Relaxed structures: Fd-3m YRh2(111) on P63/mmc Lu(0001)

3 cells of YRh2(111) on 7 of Lu(0001), with [11-2] along [5-4-10]; the film is strained by +1.1% and +1.1% in the plane and −0.9% along its normal. The learned potential PET-MAD placed the film on the substrate, for up to three pairs of terminations. DFT then relaxed up to 6 Å on each side of the interface, with the rest of the substrate held and the rest of the film rigid, and the same atoms of each slab alone.

The interface (35 Lu, 36 Rh and 18 Y atoms), relaxed in r2SCAN+rVV10:
89
Lattice="-1.7499 9.0928 0 -6.9997 -6.0619 0 0 0 38.4" pbc="T T F"
Lu -7.003 -2.031 6.717
Lu -3.503 -2.031 6.717
Lu -5.253 1 6.717
Lu -1.753 1 6.717
Lu -7.003 4.031 6.717
Lu -3.503 4.031 6.717
Lu -1.753 7.061 6.717
Lu -7.002 -4.041 9.342
Lu -5.252 -1.01 9.342
Lu -1.752 -1.01 9.342
Lu -7.002 2.021 9.342
Lu -3.502 2.021 9.342
Lu -5.252 5.052 9.342
Lu -1.752 5.052 9.342
Lu -7 -2.021 12.056
Lu -3.5 -2.021 12.056
Lu -5.25 1.01 12.056
Lu -1.75 1.01 12.056
Lu -7 4.041 12.056
Lu -3.5 4.041 12.056
Lu -1.75 7.072 12.056
Lu -6.977 -4.055 14.742
Lu -6.975 2.067 14.738
Lu -5.275 5.078 14.706
Lu -5.256 -0.971 14.79
Lu -1.76 -1.012 14.799
Lu -3.47 2.04 14.788
Lu -1.742 5.072 14.765
Lu -7.149 -2.1 17.478
Lu -3.491 -2.033 17.542
Lu -3.538 4.196 17.465
Lu -1.633 7.016 17.485
Lu -5.282 0.978 17.554
Lu -1.799 1.047 17.553
Lu -7.008 4.038 19.246
Rh -6.792 1.126 19.53
Rh -0.893 2.263 19.533
Rh -4.594 5.692 19.524
Y -5.72 -1.726 20.312
Y -3.899 2.78 20.311
Y -2.677 8.065 20.309
Rh -6.691 -4.531 21.784
Rh -3.24 -1.556 21.825
Rh -7.638 0.037 21.824
Rh -4.999 0.549 21.821
Rh -2.297 1.014 21.822
Rh -6.738 2.552 21.765
Rh -1.422 3.559 21.823
Rh -5.856 5.032 21.772
Rh -3.232 5.504 21.834
Y -5.842 -2.022 23.447
Y -4.094 3.036 23.446
Y -2.336 8.079 23.443
Rh -3.518 0.003 23.919
Rh -7.01 4.038 23.92
Rh -1.763 5.053 23.941
Y -6.428 1.01 24.425
Y -1.182 2.021 24.427
Y -4.676 6.066 24.429
Rh -5.549 -3.536 26.06
Rh -7.298 -1.514 26.059
Rh -4.672 -1.01 26.064
Rh -2.049 -0.504 26.059
Rh -3.8 1.515 26.06
Rh -8.171 3.031 26.064
Rh -5.549 3.538 26.059
Rh -2.922 4.041 26.064
Rh -2.05 6.567 26.06
Y -6.425 1.009 27.678
Y -1.175 2.019 27.678
Y -4.675 6.06 27.678
Rh -5.841 -2.022 28.268
Rh -4.092 3.03 28.268
Rh -2.342 8.081 28.268
Y -3.507 0.001 28.589
Y -7.007 4.042 28.589
Y -1.757 5.053 28.589
Rh -7.023 -3.053 30.331
Rh -4.349 -2.542 30.322
Rh -6.124 -0.479 30.33
Rh -0.874 0.531 30.33
Rh -7.849 1.499 30.322
Rh -5.273 1.999 30.331
Rh -2.599 2.509 30.322
Rh -4.374 4.572 30.33
Rh -3.523 7.051 30.331
Y -3.484 -0.005 31.7
Y -6.984 4.037 31.7
Y -1.734 5.047 31.7

The strained slab of Fd-3m YRh2(111) alone (36 Rh and 18 Y atoms), relaxed in r2SCAN+rVV10:
54
Lattice="-1.7499 9.0928 0 -6.9997 -6.0619 0 0 0 25.6" pbc="T T F"
Rh -6.408 1.003 6.822
Rh -1.158 2.014 6.822
Rh -4.658 6.055 6.822
Y -5.845 -2.021 7.247
Y -4.095 3.031 7.247
Y -2.345 8.082 7.247
Rh -6.704 -4.552 8.867
Rh -3.218 -1.517 8.903
Rh -7.593 0.001 8.903
Rh -4.954 0.499 8.867
Rh -2.343 1.012 8.903
Rh -6.718 2.525 8.903
Rh -1.468 3.535 8.903
Rh -5.843 5.053 8.903
Rh -3.204 5.551 8.867
Y -5.85 -2.017 10.489
Y -4.101 3.034 10.489
Y -2.351 8.086 10.489
Rh -3.525 0.005 11.017
Rh -7.025 4.047 11.017
Rh -1.775 5.057 11.017
Y -6.438 1.015 11.501
Y -1.188 2.025 11.501
Y -4.687 6.067 11.501
Rh -5.565 -3.531 13.148
Rh -7.314 -1.509 13.147
Rh -2.064 -0.498 13.147
Rh -3.815 1.521 13.148
Rh -5.564 3.543 13.147
Rh -2.065 6.572 13.148
Rh -4.687 -1.005 13.152
Rh -8.187 3.036 13.152
Rh -2.937 4.046 13.152
Y -6.44 1.014 14.766
Y -1.19 2.024 14.766
Y -4.69 6.066 14.766
Rh -5.857 -2.017 15.356
Rh -4.107 3.035 15.356
Rh -2.357 8.086 15.356
Y -3.522 0.006 15.678
Y -7.022 4.048 15.678
Y -1.773 5.058 15.678
Rh -7.039 -3.047 17.419
Rh -4.365 -2.537 17.41
Rh -6.14 -0.474 17.418
Rh -0.89 0.536 17.418
Rh -7.865 1.504 17.41
Rh -5.289 2.004 17.419
Rh -2.615 2.515 17.41
Rh -4.39 4.578 17.418
Rh -3.539 7.056 17.419
Y -3.499 0.001 18.788
Y -6.999 4.042 18.788
Y -1.749 5.052 18.788

The interface (35 Lu, 36 Rh and 18 Y atoms), relaxed in r2SCAN+rVV10:
89
Lattice="-1.7499 9.0928 0 -6.9997 -6.0619 0 0 0 38.4" pbc="T T F"
Lu -7.003 -2.031 7.128
Lu -3.503 -2.031 7.128
Lu -5.253 1 7.128
Lu -1.753 1 7.128
Lu -7.003 4.031 7.128
Lu -3.503 4.031 7.128
Lu -1.753 7.061 7.128
Lu -7.002 -4.041 9.754
Lu -5.252 -1.01 9.754
Lu -1.752 -1.01 9.754
Lu -7.002 2.021 9.754
Lu -3.502 2.021 9.754
Lu -5.252 5.052 9.754
Lu -1.752 5.052 9.754
Lu -7 -2.021 12.468
Lu -3.5 -2.021 12.468
Lu -5.25 1.01 12.468
Lu -1.75 1.01 12.468
Lu -7 4.041 12.468
Lu -3.5 4.041 12.468
Lu -1.75 7.072 12.468
Lu -6.997 -4.335 14.945
Lu -4.968 -0.871 14.944
Lu -2.066 5.223 14.93
Lu -3.417 2.166 15.346
Lu -6.926 1.865 15.358
Lu -5.425 5.036 15.366
Lu -1.741 -0.994 15.832
Lu -7.034 -1.966 16.653
Lu -6.336 -5.064 18.102
Lu -4.668 0.141 18.1
Lu -3.016 5.056 18.091
Lu -4.194 -2.848 18.312
Lu -7.666 0.906 18.343
Lu -2.172 2.084 18.337
Y -5.254 3.078 19.199
Y -1.763 -0.968 19.346
Y -7.008 -1.975 19.623
Rh -5.258 -4.035 20.643
Rh -3.526 1.059 20.586
Rh -7.892 2.581 20.591
Rh -2.684 3.598 20.641
Rh -4.393 5.602 20.586
Rh -4.368 -1.43 20.667
Rh -6.115 0.584 20.656
Rh -0.878 1.526 20.682
Rh -1.814 6.111 20.682
Y -5.284 3.087 22.337
Y -1.787 -0.954 22.411
Y -7.038 -1.964 22.528
Rh -4.101 -2.984 22.779
Rh -7.61 1.082 22.783
Rh -2.373 2.066 22.779
Y -6.434 -5.014 23.365
Y -4.69 0.071 23.366
Y -2.967 5.103 23.365
Rh -5.57 -2.472 24.936
Rh -2.946 -1.969 24.94
Rh -7.322 -0.452 24.935
Rh -2.072 0.559 24.935
Rh -6.445 2.072 24.94
Rh -3.82 2.58 24.936
Rh -1.196 3.082 24.94
Rh -5.572 4.6 24.935
Rh -2.07 7.632 24.936
Y -6.44 -4.999 26.61
Y -4.69 0.053 26.61
Y -2.94 5.104 26.61
Rh -7.025 -1.97 27.076
Rh -1.775 -0.959 27.076
Rh -5.275 3.082 27.076
Y -4.108 -2.979 27.589
Y -7.608 1.062 27.589
Y -2.358 2.073 27.589
Rh -6.732 -3.473 29.239
Rh -5.862 -0.967 29.233
Rh -3.222 -0.456 29.24
Rh -0.613 0.044 29.233
Rh -4.982 1.579 29.239
Rh -6.722 3.586 29.24
Rh -4.112 4.085 29.233
Rh -1.472 4.596 29.24
Rh -3.232 6.631 29.239
Y -4.099 -2.981 30.81
Y -7.599 1.06 30.81
Y -2.349 2.07 30.81
Rh -6.446 -5.006 31.276
Rh -4.697 0.045 31.276
Rh -2.947 5.097 31.276

The strained slab of Fd-3m YRh2(111) alone (36 Rh and 18 Y atoms), relaxed in r2SCAN+rVV10:
54
Lattice="-1.7499 9.0928 0 -6.9997 -6.0619 0 0 0 25.6" pbc="T T F"
Y -7.023 -1.959 6.826
Y -1.774 -0.949 6.826
Y -5.274 3.093 6.826
Rh -5.281 -3.994 8.214
Rh -4.399 -1.442 8.214
Rh -6.125 0.558 8.221
Rh -3.531 1.057 8.214
Rh -0.875 1.569 8.221
Rh -7.899 2.6 8.214
Rh -2.649 3.61 8.214
Rh -4.375 5.61 8.221
Rh -1.781 6.109 8.214
Y -7.026 -1.961 9.906
Y -1.776 -0.951 9.906
Y -5.276 3.091 9.906
Rh -4.097 -2.975 10.292
Rh -7.597 1.066 10.292
Rh -2.347 2.077 10.292
Y -6.432 -4.996 10.868
Y -4.683 0.056 10.868
Y -2.933 5.107 10.868
Rh -5.56 -2.468 12.447
Rh -7.311 -0.448 12.445
Rh -2.062 0.562 12.445
Rh -3.81 2.584 12.447
Rh -5.561 4.604 12.445
Rh -2.06 7.635 12.447
Rh -2.935 -1.966 12.45
Rh -6.435 2.076 12.45
Rh -1.185 3.086 12.45
Y -6.43 -4.995 14.12
Y -4.68 0.057 14.12
Y -2.93 5.108 14.12
Rh -7.015 -1.966 14.586
Rh -1.765 -0.956 14.586
Rh -5.265 3.086 14.586
Y -4.098 -2.975 15.1
Y -7.598 1.066 15.1
Y -2.348 2.076 15.1
Rh -6.722 -3.469 16.75
Rh -5.852 -0.963 16.744
Rh -0.602 0.047 16.744
Rh -4.972 1.583 16.75
Rh -4.102 4.089 16.744
Rh -3.222 6.634 16.75
Rh -3.212 -0.452 16.751
Rh -6.711 3.589 16.751
Rh -1.462 4.6 16.751
Y -4.089 -2.978 18.321
Y -7.589 1.064 18.321
Y -2.339 2.074 18.321
Rh -6.436 -5.003 18.787
Rh -4.686 0.049 18.787
Rh -2.937 5.101 18.787

The interface (35 Lu, 36 Rh and 18 Y atoms), relaxed in r2SCAN+rVV10:
89
Lattice="-1.7499 9.0928 0 -6.9997 -6.0619 0 0 0 38.4" pbc="T T F"
Lu -7.003 -2.031 7.221
Lu -3.503 -2.031 7.221
Lu -5.253 1 7.221
Lu -1.753 1 7.221
Lu -7.003 4.031 7.221
Lu -3.503 4.031 7.221
Lu -1.753 7.061 7.221
Lu -7.002 -4.041 9.846
Lu -5.252 -1.01 9.846
Lu -1.752 -1.01 9.846
Lu -7.002 2.021 9.846
Lu -3.502 2.021 9.846
Lu -5.252 5.052 9.846
Lu -1.752 5.052 9.846
Lu -7 -2.021 12.56
Lu -3.5 -2.021 12.56
Lu -5.25 1.01 12.56
Lu -1.75 1.01 12.56
Lu -7 4.041 12.56
Lu -3.5 4.041 12.56
Lu -1.75 7.072 12.56
Lu -7.017 -4.055 15.182
Lu -7.002 2.037 15.215
Lu -3.518 2.063 15.189
Lu -1.72 5.061 15.192
Lu -5.214 -0.976 15.357
Lu -1.751 -1.035 15.36
Lu -5.287 5.094 15.359
Lu -6.991 -2.285 17.85
Lu -2.003 1.147 17.852
Lu -3.282 4.194 17.864
Lu -5.196 1.17 18.126
Lu -7.202 4.006 18.123
Lu -1.631 6.933 18.127
Lu -3.503 -2.019 18.169
Rh -5.94 -3.897 20.4
Rh -3.945 1.012 20.411
Rh -2.465 5.933 20.386
Y -6.356 -0.935 20.491
Y -1.166 -0.101 20.485
Y -4.806 4.081 20.487
Y -1.781 3.041 21.261
Y -7.03 2.023 21.405
Y -3.524 -2.012 21.54
Rh -7.031 -5.015 22.772
Rh -7.933 -0.508 22.769
Rh -5.263 0.042 22.819
Rh -4.391 2.52 22.781
Rh -6.195 4.554 22.81
Rh -2.636 7.553 22.82
Rh -6.157 -2.533 22.864
Rh -2.669 0.526 22.866
Rh -3.52 5.069 22.864
Y -1.788 3.047 24.517
Y -3.541 -2.005 24.628
Y -7.041 2.036 24.558
Rh -6.476 -0.974 24.938
Rh -1.182 0.018 24.938
Rh -4.722 4.038 24.937
Y -5.871 -4.026 25.486
Y -4.121 1.026 25.486
Y -2.371 6.077 25.486
Rh -7.601 -1.988 27.124
Rh -5.021 -1.495 27.12
Rh -2.351 -0.977 27.124
Rh -6.74 0.494 27.121
Rh -1.491 1.504 27.121
Rh -8.52 2.546 27.12
Rh -5.851 3.064 27.124
Rh -3.271 3.557 27.12
Rh -4.99 5.545 27.121
Y -5.874 -4.031 28.751
Y -4.124 1.021 28.751
Y -2.375 6.072 28.751
Rh -3.538 -2.008 29.183
Rh -7.038 2.033 29.183
Rh -1.788 3.043 29.183
Y -6.46 -0.999 30.1
Y -1.211 0.011 30.1
Y -4.71 4.053 30.1
Rh -7.317 -3.533 31.238
Rh -4.719 -3.026 31.235
Rh -3.838 -0.478 31.237
Rh -8.219 1.015 31.235
Rh -5.567 1.519 31.238
Rh -2.97 2.026 31.235
Rh -7.338 3.563 31.237
Rh -2.088 4.573 31.237
Rh -3.817 6.571 31.238

The strained slab of Fd-3m YRh2(111) alone (36 Rh and 18 Y atoms), relaxed in r2SCAN+rVV10:
54
Lattice="-1.7499 9.0928 0 -6.9997 -6.0619 0 0 0 24" pbc="T T F"
Y -6.445 -0.997 6.454
Y -1.195 0.014 6.454
Y -4.695 4.055 6.454
Rh -5.877 -4.023 6.875
Rh -4.128 1.028 6.875
Rh -2.378 6.08 6.875
Y -3.537 -2.004 7.641
Y -7.037 2.038 7.641
Y -1.787 3.048 7.641
Rh -7.037 -5.027 9.035
Rh -6.167 -2.513 9.033
Rh -5.287 0.025 9.035
Rh -4.417 2.539 9.033
Rh -3.537 5.077 9.035
Rh -2.667 7.59 9.033
Rh -7.931 -0.48 9.054
Rh -2.682 0.53 9.054
Rh -6.181 4.571 9.054
Y -3.535 -2.003 10.794
Y -7.035 2.039 10.794
Y -1.785 3.049 10.794
Rh -6.453 -0.993 11.16
Rh -1.203 0.017 11.16
Rh -4.703 4.058 11.16
Y -5.873 -4.021 11.717
Y -4.123 1.03 11.717
Y -2.373 6.082 11.717
Rh -7.603 -1.983 13.355
Rh -5.023 -1.49 13.351
Rh -2.353 -0.973 13.355
Rh -6.742 0.498 13.352
Rh -1.493 1.508 13.352
Rh -8.522 2.551 13.351
Rh -5.853 3.068 13.355
Rh -3.273 3.561 13.351
Rh -4.992 5.55 13.352
Y -5.876 -4.026 14.982
Y -4.127 1.025 14.982
Y -2.377 6.077 14.982
Rh -3.54 -2.004 15.415
Rh -7.04 2.038 15.415
Rh -1.79 3.048 15.415
Y -6.462 -0.994 16.331
Y -1.213 0.016 16.331
Y -4.712 4.057 16.331
Rh -7.319 -3.528 17.469
Rh -4.721 -3.021 17.466
Rh -3.84 -0.474 17.468
Rh -8.221 1.02 17.466
Rh -5.569 1.524 17.469
Rh -2.971 2.03 17.466
Rh -7.34 3.567 17.468
Rh -2.09 4.578 17.468
Rh -3.82 6.575 17.469
